Relaxed structures: Im-3m Li(100) on Fm-3m ScSb(100)

13 cells of Li(100) on 9 of ScSb(100), with [032] along [011]; the film is strained by −0.5% and −0.5% in the plane and +1.1% along its normal. The learned potential PET-MAD placed the film on the substrate, for up to three pairs of terminations. DFT then relaxed up to 6 Å on each side of the interface, with the rest of the substrate held and the rest of the film rigid, and the same atoms of each slab alone.

The interface (Li91Sb36Sc36), relaxed in r2SCAN+rVV10:
163
Lattice="12.4558 0 0 0 12.4558 0 0 0 34.56" pbc="T T F"
Sb 0 0.005 6.612
Sb 4.152 0.005 6.612
Sb 8.303 0.005 6.612
Sb 0 4.157 6.612
Sb 4.152 4.157 6.612
Sb 8.303 4.157 6.612
Sb 0 8.309 6.612
Sb 4.152 8.309 6.612
Sb 8.303 8.309 6.612
Sc 2.073 2.085 6.909
Sc 6.225 2.085 6.909
Sc 10.377 2.085 6.909
Sc 2.073 6.237 6.909
Sc 6.225 6.237 6.909
Sc 10.377 6.237 6.909
Sc 2.073 10.389 6.909
Sc 6.225 10.389 6.909
Sc 10.377 10.389 6.909
Sc 0.001 0.003 9.646
Sc 4.153 0.003 9.646
Sc 8.305 0.003 9.646
Sc 0.001 4.155 9.646
Sc 4.153 4.155 9.646
Sc 8.305 4.155 9.646
Sc 0.001 8.307 9.646
Sc 4.153 8.307 9.646
Sc 8.305 8.307 9.646
Sb 2.076 2.079 9.738
Sb 6.228 2.079 9.738
Sb 10.38 2.079 9.738
Sb 2.076 6.231 9.738
Sb 6.228 6.231 9.738
Sb 10.38 6.231 9.738
Sb 2.076 10.383 9.738
Sb 6.228 10.383 9.738
Sb 10.38 10.383 9.738
Sb 8.308 -0.001 12.537
Sb 0.001 4.154 12.546
Sb 8.305 4.157 12.549
Sb 0.003 0 12.562
Sb 4.154 0.003 12.552
Sb 4.156 4.153 12.554
Sb 0.006 8.305 12.555
Sb 4.155 8.306 12.556
Sb 8.303 8.303 12.559
Sc 2.077 2.078 12.665
Sc 6.232 2.081 12.661
Sc 10.381 2.078 12.659
Sc 2.083 6.229 12.661
Sc 6.23 6.23 12.676
Sc 10.377 6.232 12.666
Sc 2.081 10.383 12.668
Sc 6.232 10.377 12.662
Sc 10.385 10.374 12.664
Sc 4.168 0.014 15.329
Sc 4.18 4.174 15.335
Sc 8.287 4.18 15.328
Sc 12.439 4.157 15.318
Sc 0.01 8.3 15.337
Sc 4.185 8.283 15.339
Sc 8.291 8.282 15.349
Sc 8.309 12.441 15.302
Sc 0.006 12.448 15.35
Sb 2.076 2.096 15.811
Sb 6.24 2.086 15.771
Sb 10.364 2.073 15.774
Sb 2.091 6.226 15.767
Sb 10.368 6.236 15.793
Sb 2.102 10.381 15.825
Sb 6.246 10.373 15.775
Sb 10.384 10.357 15.786
Sb 6.232 6.227 15.883
Li 6.304 0 17.74
Li 8.246 2.065 17.72
Li 4.209 2.159 17.722
Li 2.046 4.246 17.721
Li 10.285 4.158 17.716
Li 12.44 6.21 17.691
Li 2.168 8.244 17.711
Li 4.282 10.402 17.703
Li 10.32 12.398 17.688
Li 2.13 0.059 17.754
Li 12.37 2.125 17.758
Li 0.02 10.31 17.788
Li 8.275 10.329 17.784
Li 10.385 8.309 17.864
Li 6.317 4.135 17.96
Li 4.143 6.14 17.985
Li 8.346 6.282 17.981
Li 6.163 8.302 17.981
Li 2.529 10.422 19.743
Li 4.451 0.368 19.849
Li 1.98 2.442 19.807
Li 0.36 8.026 19.802
Li 0.009 12.417 19.781
Li 9.966 1.767 19.889
Li 11.986 4.386 19.861
Li 8.092 12.1 20.089
Li 10.386 10.496 20.237
Li 6.791 2.03 20.527
Li 4.376 3.711 20.498
Li 8.799 4.345 20.51
Li 8.07 8.629 20.484
Li 3.698 7.958 20.555
Li 1.878 5.527 20.669
Li 6.265 6.119 20.745
Li 5.575 10.431 20.678
Li 10.554 6.925 20.752
Li 2.306 0.263 21.407
Li 12.107 2.203 21.423
Li 0.506 10.008 21.432
Li 4.803 0.799 22.808
Li 9.594 1.758 22.808
Li 1.929 2.716 22.808
Li 6.72 3.674 22.808
Li 11.51 4.632 22.808
Li 3.845 5.59 22.808
Li 8.636 6.548 22.808
Li 0.971 7.506 22.808
Li 5.761 8.464 22.808
Li 10.552 9.423 22.808
Li 2.887 10.381 22.808
Li 7.678 11.339 22.808
Li 0.013 12.297 22.808
Li 2.406 0.322 24.51
Li 7.197 1.28 24.51
Li 11.987 2.239 24.51
Li 4.322 3.197 24.51
Li 9.113 4.155 24.51
Li 1.448 5.113 24.51
Li 6.239 6.071 24.51
Li 11.029 7.029 24.51
Li 3.364 7.987 24.51
Li 8.155 8.945 24.51
Li 0.49 9.904 24.51
Li 5.28 10.862 24.51
Li 10.071 11.82 24.51
Li 4.801 0.805 26.21
Li 9.592 1.764 26.21
Li 1.927 2.722 26.21
Li 6.718 3.68 26.21
Li 11.508 4.638 26.21
Li 3.843 5.596 26.21
Li 8.634 6.554 26.21
Li 0.969 7.512 26.21
Li 5.759 8.47 26.21
Li 10.55 9.429 26.21
Li 2.885 10.387 26.21
Li 7.676 11.345 26.21
Li 0.011 12.303 26.21
Li 2.403 0.328 28.079
Li 7.194 1.286 28.079
Li 11.985 2.244 28.079
Li 4.32 3.202 28.079
Li 9.11 4.16 28.079
Li 1.445 5.119 28.079
Li 6.236 6.077 28.079
Li 11.027 7.035 28.079
Li 3.361 7.993 28.079
Li 8.152 8.951 28.079
Li 0.487 9.909 28.079
Li 5.278 10.867 28.079
Li 10.069 11.825 28.079

The strained slab of Im-3m Li(100) alone (Li91), relaxed in r2SCAN+rVV10:
91
Lattice="12.4558 0 0 0 12.4558 0 0 0 24" pbc="T T F"
Li 2.432 0.321 6.728
Li 7.222 1.28 6.728
Li 12.013 2.238 6.728
Li 4.348 3.196 6.728
Li 9.139 4.154 6.728
Li 1.473 5.112 6.728
Li 6.264 6.07 6.728
Li 11.055 7.028 6.728
Li 3.39 7.986 6.728
Li 8.181 8.945 6.728
Li 0.515 9.903 6.728
Li 5.306 10.861 6.728
Li 10.097 11.819 6.728
Li 4.83 0.799 8.597
Li 9.62 1.757 8.597
Li 1.955 2.715 8.597
Li 6.746 3.673 8.597
Li 11.537 4.631 8.597
Li 3.871 5.589 8.597
Li 8.662 6.548 8.597
Li 0.997 7.506 8.597
Li 5.788 8.464 8.597
Li 10.578 9.422 8.597
Li 2.913 10.38 8.597
Li 7.704 11.338 8.597
Li 0.039 12.296 8.597
Li 2.435 0.316 10.298
Li 7.226 1.274 10.298
Li 12.017 2.232 10.298
Li 4.351 3.191 10.298
Li 9.142 4.149 10.298
Li 1.477 5.107 10.298
Li 6.268 6.065 10.298
Li 11.058 7.023 10.298
Li 3.393 7.981 10.298
Li 8.184 8.94 10.298
Li 0.519 9.898 10.298
Li 5.309 10.856 10.298
Li 10.1 11.814 10.298
Li 4.832 0.793 12.001
Li 9.623 1.751 12.001
Li 1.957 2.709 12.001
Li 6.748 3.667 12.001
Li 11.539 4.626 12.001
Li 3.874 5.584 12.001
Li 8.664 6.542 12.001
Li 0.999 7.5 12.001
Li 5.79 8.458 12.001
Li 10.581 9.416 12.001
Li 2.915 10.374 12.001
Li 7.706 11.333 12.001
Li 0.041 12.291 12.001
Li 2.434 0.316 13.703
Li 7.225 1.274 13.703
Li 12.016 2.232 13.703
Li 4.351 3.19 13.703
Li 9.141 4.149 13.703
Li 1.476 5.107 13.703
Li 6.267 6.065 13.703
Li 11.058 7.023 13.703
Li 3.393 7.981 13.703
Li 8.183 8.939 13.703
Li 0.518 9.897 13.703
Li 5.309 10.855 13.703
Li 10.1 11.814 13.703
Li 4.83 0.799 15.403
Li 9.62 1.757 15.403
Li 1.955 2.715 15.403
Li 6.746 3.674 15.403
Li 11.537 4.632 15.403
Li 3.871 5.59 15.403
Li 8.662 6.548 15.403
Li 0.997 7.506 15.403
Li 5.788 8.464 15.403
Li 10.579 9.422 15.403
Li 2.913 10.38 15.403
Li 7.704 11.339 15.403
Li 0.039 12.297 15.403
Li 2.432 0.322 17.272
Li 7.222 1.28 17.272
Li 12.013 2.238 17.272
Li 4.348 3.196 17.272
Li 9.139 4.154 17.272
Li 1.474 5.112 17.272
Li 6.264 6.07 17.272
Li 11.055 7.029 17.272
Li 3.39 7.987 17.272
Li 8.181 8.945 17.272
Li 0.515 9.903 17.272
Li 5.306 10.861 17.272
Li 10.097 11.819 17.272
